Relaxed point defects in SnCNSF (Pnma)

Each is one defect in a periodic cell, named by the atoms that it adds and removes. Nearby atoms may have rearranged, and its site needn't be the most stable one. Unless it was free, the lattice is the bulk crystal's, which may come from another functional.

One interstitial Ga atom (C16F16GaN16S16Sn16, charge +3), loosely relaxed in r2SCAN+rVV10:
81
Lattice="7.599 -8.5847 0 7.599 8.5847 0 0 0 11.9052" pbc="T T T"
F 8.277 -1.092 0.172
F 8.388 7.443 0.21
N 5.122 -5.397 0.425
F 8.087 -5.395 0.453
N 5.258 -1.163 0.528
F 7.962 3.158 0.512
N 5.295 3.486 0.599
Sn 8.603 1.042 1.106
N 5.716 6.327 1.08
Sn 8.482 -7.456 1.212
Sn 8.595 -3.247 1.183
C 11.871 3.358 1.217
Ga 6.794 4.638 1.207
C 4.372 -1.142 1.292
C 4.327 3.296 1.292
Sn 9.269 5.707 1.338
C 12.309 -1.772 1.531
S 11.018 -1.073 2.116
S 3.121 3.114 2.296
S 3.178 -1.086 2.417
S 10.729 3.545 2.361
S 6.708 3.426 3.399
S 6.946 -5.333 3.593
S 6.933 -0.976 3.571
S 7.035 7.469 3.615
C 8.052 3.555 4.328
C 8.108 -5.337 4.713
C 8.08 -1.026 4.705
Sn 4.937 -3.139 4.77
Sn 4.669 1.085 4.838
Sn 12.393 1.105 4.772
C 8.171 7.535 4.754
Sn 12.203 -3.148 4.851
N 8.992 3.549 5.035
N 8.994 -5.337 5.493
N 8.948 -1.074 5.503
N 1.449 -1.014 5.542
F 4.422 -1.003 5.698
F 11.913 -1.017 5.671
F 4.319 3.271 5.701
F 11.997 3.262 5.667
F 10.666 1.168 6.217
F 3.213 -3.164 6.275
F 3.179 1.087 6.427
N 6.18 1.182 6.411
N 6.127 5.433 6.421
N 6.249 -3.162 6.502
F 10.733 -3.163 6.452
N 13.742 1.079 6.487
Sn 10.269 3.323 6.985
Sn 10.3 -5.34 7.249
Sn 10.304 -0.982 7.218
C 6.991 -7.614 7.301
C 7.117 -3.17 7.302
Sn 2.777 -1.079 7.258
C 6.998 1.138 7.256
C 6.959 5.492 7.254
S 8.066 5.523 8.431
S 8.107 -7.722 8.464
S 8.249 -3.192 8.45
S 8.088 1.1 8.45
S 4.519 -3.39 9.368
S 12.071 -3.284 9.528
S 12.009 1.19 9.5
S 4.415 1.003 9.558
Sn 6.446 2.816 10.358
C 10.767 1.262 10.522
Sn 6.563 -5.549 10.638
C 10.879 -3.343 10.617
C 3.509 -3.236 10.599
Sn 6.636 -1.276 10.587
C 3.232 1.139 10.662
Sn 6.633 7.249 10.686
N 9.806 1.318 11.212
F 7.247 5.176 11.265
N 9.969 -3.405 11.366
N 2.321 1.215 11.404
N 2.749 -3.102 11.495
F 6.981 -3.241 11.583
F 6.894 1.012 11.61
F 6.899 -7.594 11.672

One interstitial Ga atom (C16F16GaN16S16Sn16, charge +1), loosely relaxed in r2SCAN+rVV10:
81
Lattice="7.599 -8.5847 0 7.599 8.5847 0 0 0 11.9052" pbc="T T T"
F 8.222 -5.367 0.309
F 8.222 -1.079 0.312
F 8.214 3.237 0.267
F 8.208 7.486 0.264
N 12.785 -0.92 0.408
N 5.187 3.091 0.414
N 5.224 -5.393 0.478
N 5.218 -1.038 0.475
Sn 8.709 5.354 1.082
Sn 8.598 -3.231 1.214
C 4.323 -1.091 1.242
C 11.899 -0.937 1.192
Sn 1.046 1.06 1.154
Sn 8.642 1.066 1.151
C 4.298 3.083 1.196
C 11.927 3.234 1.244
S 3.141 -1.148 2.34
S 10.783 -1.041 2.346
S 10.744 3.276 2.34
Ga 5.933 5.369 2.345
S 3.182 3.165 2.352
S 6.933 -5.396 3.564
S 6.93 -1.03 3.561
S 6.968 3.064 3.577
S 6.97 7.67 3.584
C 8.084 -5.402 4.694
Sn 4.858 -3.221 4.729
C 8.083 -1.039 4.69
C 8.129 3.247 4.689
C 8.135 7.489 4.694
Sn 4.764 1.036 4.759
Sn 12.363 1.118 4.758
Sn 12.342 -3.217 5.07
N 8.961 -5.407 5.485
N 1.409 -1.2 5.478
N 8.96 -1.048 5.481
N 9.001 3.353 5.474
F 4.414 -1.066 5.648
F 12.002 3.213 5.634
F 11.955 -1.093 5.716
F 4.358 3.241 5.721
F 3.254 -3.214 6.331
F 3.15 1.053 6.303
F 10.736 1.102 6.279
N 6.23 -3.207 6.434
F 10.708 -3.213 6.39
N 6.174 1.086 6.443
N 13.768 1.089 6.445
N 6.105 5.381 6.732
C 7.057 -7.527 7.221
C 7.101 -3.215 7.232
Sn 2.804 -1.107 7.205
Sn 10.27 -0.966 7.248
C 7.059 1.098 7.223
Sn 10.4 3.259 7.194
Sn 10.272 -5.46 7.253
C 7.081 5.369 7.397
S 8.225 -7.563 8.332
S 8.223 1.116 8.337
S 8.245 -3.223 8.366
S 8.327 5.356 8.401
S 4.516 -3.215 9.461
S 12.009 -3.21 9.503
S 4.487 1.047 9.469
S 12.085 1.105 9.467
C 3.35 -3.223 10.561
C 10.869 -3.224 10.641
Sn 14.18 -1.05 10.605
C 3.317 1.049 10.576
C 10.915 1.08 10.574
Sn 6.588 3.198 10.611
Sn 6.611 -5.361 10.666
Sn 6.61 -1.072 10.672
N 10.024 1.056 11.348
N 10.048 5.355 11.325
N 9.996 -3.237 11.436
N 2.426 1.052 11.35
F 7.051 -7.515 11.493
F 7.043 1.071 11.505
F 7.005 5.361 11.462
F 6.989 -3.222 11.6

One interstitial Ga atom (C16F16GaN16S16Sn16, charge -1), loosely relaxed in r2SCAN+rVV10:
81
Lattice="7.599 -8.5847 0 7.599 8.5847 0 0 0 11.9052" pbc="T T T"
F 8.333 3.187 0.246
F 8.307 7.534 0.271
F 8.187 -5.343 0.402
F 8.19 -1.095 0.408
N 5.153 -5.307 0.492
N 5.137 -1.129 0.509
N 13.012 -1.324 0.578
N 5.478 3.566 0.686
Sn 9.009 5.356 0.948
Sn 8.608 -3.224 1.243
Sn 8.655 1.04 1.201
Sn 1.031 1.078 1.196
C 12.07 -1.169 1.283
C 4.3 -1.031 1.337
C 11.916 3.18 1.321
C 4.502 3.358 1.341
S 10.851 -0.997 2.316
S 3.238 3.109 2.297
S 3.194 -0.925 2.499
S 10.811 3.074 2.484
Ga 6.533 5.26 2.48
S 6.949 -5.333 3.631
S 6.946 -1.091 3.618
S 14.555 -0.667 3.58
S 6.98 2.767 3.59
Sn 11.96 -3.245 4.289
C 8.149 3.004 4.67
C 8.125 7.721 4.667
C 8.093 -5.342 4.767
Sn 4.786 -3.218 4.78
C 8.092 -1.092 4.751
Sn 4.726 1.032 4.893
Sn 12.327 1.092 4.877
N 1.419 -1.023 5.423
N 9.037 3.189 5.423
N 8.957 -5.349 5.572
N 8.958 -1.098 5.554
F 4.28 3.156 5.648
F 11.876 -0.995 5.667
F 4.398 -1.135 5.804
F 12.007 3.296 5.795
N 6.095 5.368 5.759
F 3.085 -3.215 6.274
N 6.311 -3.205 6.363
F 3.139 0.99 6.417
F 10.734 1.17 6.408
N 6.127 1.098 6.59
N 13.729 1.065 6.574
F 10.681 -3.214 6.681
C 6.808 5.36 6.7
C 7.106 -3.21 7.234
Sn 2.677 -1.135 7.229
Sn 10.301 3.276 7.234
C 7.032 -7.519 7.335
Sn 10.381 -5.306 7.264
Sn 10.37 -1.125 7.257
C 7.024 1.101 7.358
S 7.792 5.351 7.989
S 8.211 -7.508 8.427
S 8.149 -3.215 8.46
S 8.202 1.097 8.451
S 4.74 -3.22 9.341
S 4.468 0.976 9.534
S 12.08 1.175 9.521
S 12.109 -3.201 9.604
C 3.282 -3.233 10.049
N 9.805 5.343 10.537
C 3.267 1.059 10.599
C 10.882 1.065 10.586
Sn 6.55 -5.353 10.708
C 10.893 -3.214 10.658
Sn 6.542 -1.072 10.733
Sn 6.655 3.266 10.716
Sn 6.681 7.478 10.675
N 9.962 0.965 11.32
N 2.345 1.136 11.334
F 7.212 5.37 11.332
N 9.97 -3.228 11.396
F 7.003 -3.219 11.649
F 6.953 -7.515 11.674
F 6.94 1.076 11.715

One interstitial Ga atom (C16F16GaN16S16Sn16, atomic moments summing to 0.5 μB), loosely relaxed in r2SCAN+rVV10:
81
Lattice="7.599 -8.5847 0 7.599 8.5847 0 0 0 11.9052" pbc="T T T"
F 8.311 3.218 0.239
F 8.295 7.508 0.257
F 8.184 -5.355 0.396
F 8.183 -1.089 0.403
N 5.174 -5.332 0.464
N 5.164 -1.092 0.471
N 12.943 -1.211 0.56
N 5.38 3.419 0.627
Sn 8.918 5.362 0.926
Sn 8.6 -3.229 1.233
Sn 8.662 1.046 1.18
Sn 1.041 1.081 1.184
C 12.003 -1.088 1.272
C 4.319 -1.034 1.294
C 4.416 3.245 1.302
C 11.93 3.185 1.288
S 10.794 -0.976 2.323
S 3.185 3.081 2.316
S 3.196 -0.977 2.446
S 10.809 3.116 2.441
Ga 6.457 5.326 2.517
S 6.939 -5.361 3.625
S 6.941 -1.067 3.619
S 7 2.843 3.582
S 6.986 7.867 3.585
Sn 11.936 -3.224 4.624
C 8.092 -1.085 4.748
C 8.161 3.053 4.68
C 8.15 7.671 4.682
C 8.088 -5.354 4.756
Sn 4.808 -3.219 4.77
Sn 12.337 1.101 4.837
Sn 4.733 1.039 4.853
N 1.437 -1.063 5.447
N 9.044 3.216 5.444
N 8.968 -1.102 5.541
N 8.961 -5.347 5.551
F 11.875 -1.072 5.647
F 4.272 3.219 5.646
F 4.398 -1.099 5.747
F 12 3.249 5.736
N 6.137 5.367 5.925
F 3.151 -3.218 6.306
N 6.273 -3.209 6.394
F 3.144 1.029 6.396
F 10.746 1.121 6.386
N 13.74 1.044 6.522
N 6.136 1.12 6.537
F 10.746 -3.218 6.614
C 6.885 5.357 6.84
C 7.105 -3.212 7.231
Sn 2.728 -1.119 7.23
Sn 10.337 3.265 7.229
C 7.038 -7.536 7.29
Sn 10.334 -5.372 7.286
Sn 10.336 -1.062 7.279
C 7.035 1.112 7.303
S 7.907 5.347 8.091
S 8.209 -7.528 8.392
S 8.193 -3.214 8.419
S 8.209 1.102 8.403
S 4.674 -3.216 9.373
S 4.476 0.997 9.513
S 12.09 1.156 9.506
S 12.081 -3.204 9.592
C 3.3 -3.219 10.208
C 3.28 1.066 10.586
C 10.892 1.058 10.577
Sn 6.594 -5.36 10.698
C 10.88 -3.218 10.665
Sn 6.59 -1.059 10.708
Sn 14.234 -1.075 10.663
Sn 6.62 3.235 10.688
N 9.852 5.365 10.764
N 9.973 0.966 11.313
N 2.361 1.133 11.326
N 9.966 -3.231 11.413
F 7.14 5.367 11.392
F 6.974 -7.523 11.626
F 7 -3.218 11.634
F 6.973 1.082 11.64

One interstitial Ga atom (C16F16GaN16S16Sn16, charge +2, atomic moments summing to 0.7 μB), loosely relaxed in r2SCAN+rVV10:
81
Lattice="7.599 -8.5847 0 7.599 8.5847 0 0 0 11.9052" pbc="T T T"
F 8.222 -1.104 0.195
F 7.959 3.144 0.316
F 8.294 7.434 0.33
F 8.094 -5.408 0.392
N 5.116 -5.401 0.47
N 5.261 -1.155 0.469
N 5.291 3.597 0.632
N 13.137 -1.903 0.77
Sn 8.585 -3.212 1.149
Sn 8.554 1.108 1.107
Ga 6.673 4.923 1.131
Sn 8.499 -7.485 1.221
C 12.16 -1.495 1.348
C 4.413 -1.027 1.271
C 11.85 3.25 1.264
C 4.334 3.349 1.324
Sn 9.222 5.701 1.575
S 10.901 -1.003 2.175
S 3.129 3.091 2.313
S 3.283 -0.874 2.43
S 10.696 3.323 2.402
S 6.94 -5.323 3.57
S 6.928 -1.015 3.574
S 6.855 3.164 3.561
S 7.01 7.466 3.576
C 8.106 3.293 4.583
C 8.097 -5.347 4.694
C 8.093 -1.038 4.689
C 8.166 7.51 4.7
Sn 12.3 -3.195 4.796
Sn 4.867 -3.15 4.779
Sn 4.766 1.102 4.842
Sn 12.4 1.124 4.753
N 9.043 3.365 5.298
N 8.978 -5.365 5.48
N 8.974 -1.062 5.474
N 1.456 -1.038 5.475
F 11.952 -1.061 5.612
F 12.025 3.245 5.636
F 4.424 -1.031 5.703
F 4.334 3.257 5.668
F 10.75 1.116 6.243
F 3.233 -3.194 6.326
F 10.752 -3.181 6.347
F 3.189 1.082 6.391
N 6.145 5.391 6.41
N 6.22 -3.176 6.483
N 13.767 1.079 6.454
N 6.181 1.167 6.504
Sn 10.37 3.27 7.097
Sn 10.317 -5.352 7.219
Sn 2.774 -1.068 7.226
Sn 10.361 -1.024 7.172
C 7.016 5.391 7.204
C 7.034 -7.559 7.254
C 7.096 -3.198 7.273
C 7.044 1.141 7.305
S 8.168 5.373 8.331
S 8.17 -7.608 8.398
S 8.242 -3.227 8.406
S 8.18 1.126 8.455
S 4.449 -3.318 9.517
S 12.036 -3.206 9.481
S 4.376 1.026 9.545
S 12.05 1.078 9.547
Sn 6.553 2.925 10.416
C 10.862 -3.286 10.581
Sn 6.61 -1.229 10.576
C 3.193 1.086 10.646
C 10.797 1.164 10.556
Sn 6.525 -5.475 10.663
C 3.425 -3.22 10.749
Sn 6.638 7.397 10.678
N 9.836 1.229 11.243
F 7.151 5.239 11.168
N 9.966 -3.365 11.348
N 2.279 1.116 11.392
F 6.974 -3.262 11.549
F 6.865 1.003 11.559
N 10.252 5.445 11.641
F 6.869 -7.61 11.701
